Relaxed surfaces of Zr3Ca2O8 (C2/m)

Miller indices refer to the conventional cell with roughly a = 12.2 Å, b = 3.6 Å, c = 9.0 Å, beta = 119.5°. A slab's termination, or an adsorbate's site, needn't be the most stable one. Unless it was free, the lattice is the bulk crystal's, which may come from another functional.

A (001) slab (8 Ca, 32 O and 12 Zr atoms), relaxed in r2SCAN with the first 20 atoms held:
52
Lattice="6.5515 0 0 1.9833 6.9312 0 0 0 30.698" pbc="T T F"
O 7 1.746 12.824
O 7.992 5.212 12.824
Ca 4.488 2.465 12.854
Ca 5.48 5.931 12.854
O 3 1.016 14.1
O 3.992 4.482 14.1
Zr 1.184 1.536 14.763
Zr 2.176 5.001 14.763
O 5.24 2.25 15.292
O 6.231 5.716 15.292
O 1.086 3.439 15.405
O 2.077 6.904 15.405
Zr 4.149 0.687 15.935
Zr 5.141 4.153 15.935
O 2.333 1.207 16.598
O 3.325 4.673 16.598
Ca 1.837 3.224 17.844
Ca 2.829 6.689 17.844
O 4.885 0.477 17.874
O 5.876 3.943 17.874
O 6.023 0.149 7.507
O 7.015 3.615 7.507
Zr 6.141 1.991 8.263
Zr 7.133 5.457 8.263
O 4.412 2.493 8.824
O 5.404 5.959 8.824
Ca 3.06 1.003 10.03
O 0.598 1.721 10.025
Ca 4.051 4.468 10.03
O 1.59 5.187 10.025
O 2.886 2.96 11.354
O 3.877 6.426 11.354
Zr 0.945 3.248 11.45
Zr 1.937 6.713 11.45
O 4.683 0.566 11.569
O 5.675 4.032 11.569
O 0.65 1.657 19.129
O 1.642 5.123 19.129
Zr 5.38 2.441 19.248
Zr 6.372 5.907 19.248
O 3.44 2.729 19.344
O 4.431 6.194 19.344
O 4.735 0.502 20.673
Ca 2.274 1.221 20.668
O 5.727 3.967 20.673
Ca 3.265 4.686 20.668
O 1.913 3.196 21.874
O 2.905 6.661 21.874
Zr 5.744 0.232 22.435
Zr 6.736 3.698 22.435
O 5.862 2.074 23.191
O 6.853 5.54 23.191

A (111) slab (8 Ca, 32 O and 12 Zr atoms), relaxed in r2SCAN with the first 24 atoms held:
52
Lattice="6.5515 0 0 -3.2013 9.0957 0 0 0 25.8054" pbc="T T F"
O 2.559 0.059 10.692
O 5.111 1.529 10.656
O 2.671 3.427 10.883
Ca 1.072 1.875 11.287
Zr 4.568 3.588 11.42
Zr -1.791 7.415 11.36
Zr 1.174 8.857 11.48
Ca 1.513 5.301 11.553
O -0.086 3.748 11.958
O 0.025 7.117 12.148
O 4.025 5.647 12.184
O -2.881 8.773 12.365
O 4.474 0.196 13.44
O 4.119 3.323 13.621
O 1.568 1.853 13.657
O 1.679 5.221 13.848
Zr 0.419 0.113 14.326
Ca 0.08 3.669 14.252
Zr 3.384 1.555 14.445
Zr 3.577 5.381 14.385
Ca 0.521 7.094 14.518
O -1.078 5.542 14.923
O 3.034 7.44 15.149
O -0.966 8.91 15.113
O 0.222 7.208 7.5
O 3.503 5.711 7.614
O 3.688 1.739 7.814
O 2.792 8.89 8.102
Ca 2.064 0.158 8.265
Zr -0.97 5.704 8.322
Zr 2.095 6.967 8.369
Zr 5.465 1.669 8.642
Ca 2.591 3.616 8.575
O 0.869 2.102 8.708
O 0.95 5.32 9.085
O 4.983 3.932 9.321
O -1.725 7.08 9.428
O 2.197 7.458 10.425
O 5.948 1.511 15.38
O 3.319 1.89 16.377
O 3.162 5.037 16.485
O 0.643 3.649 16.721
O 0.724 6.867 17.098
Ca -0.998 5.354 17.23
Zr 2.68 7.3 17.163
Zr -0.502 2.002 17.437
Zr 2.563 3.266 17.484
Ca -0.47 8.811 17.54
O 5.353 0.079 17.704
O -2.095 7.23 17.991
O 4.642 3.258 18.191
O 1.371 1.761 18.306

A (10-1) slab (6 Ca, 24 O and 9 Zr atoms), relaxed in r2SCAN with the first 13 atoms held:
39
Lattice="3.6047 0 0 0 11.2194 0 0 0 26.7421" pbc="T T F"
O 0 8.551 11.913
Zr 1.802 9.442 11.879
O 1.802 3.018 12.104
O 0 5.52 12.421
Ca 0 1.651 12.53
O 1.802 0.044 12.712
Zr 1.802 4.537 13.371
O 1.802 9.03 14.03
Ca 0 7.423 14.212
O 0 3.554 14.321
O 1.802 6.056 14.638
O 0 0.523 14.829
Zr 1.802 10.851 14.863
O 1.802 4.73 6.961
Zr 0 5.136 7.687
O 0 9.733 7.716
O 1.802 1.074 8.208
Ca 1.802 8.613 8.267
O 0 6.922 8.389
Zr 0 0.172 8.786
O 0 4.567 9.588
Ca 1.802 2.721 9.88
O 1.802 10.163 9.978
O 0 1.51 10.332
O 1.802 7.228 10.487
Zr 0 6.444 10.601
Zr 0 2.63 16.141
O 1.802 1.846 16.255
O 0 7.564 16.41
O 1.802 10.131 16.764
Ca 1.802 6.353 16.862
O 0 4.507 17.154
Zr 0 8.902 17.956
O 0 2.152 18.353
Ca 1.802 0.461 18.475
O 1.802 8 18.534
O 0 10.56 19.026
Zr 0 3.938 19.055
O 1.802 4.344 19.781
